Relaxed crystal structures

ZnF2 (Pa-3), relaxed in r2SCAN:
{"group": "Pa-3", "cell": {"a": 5.016}, "sites": [["Zn", "4a", 0, 0, 0], ["F", "8c", 0.3419, 0.3419, 0.3419]]}

RuPo2 (Pa-3), relaxed in r2SCAN:
{"group": "Pa-3", "cell": {"a": 6.69}, "sites": [["Ru", "4a", 0, 0, 0], ["Po", "8c", 0.3701, 0.3701, 0.3701]]}
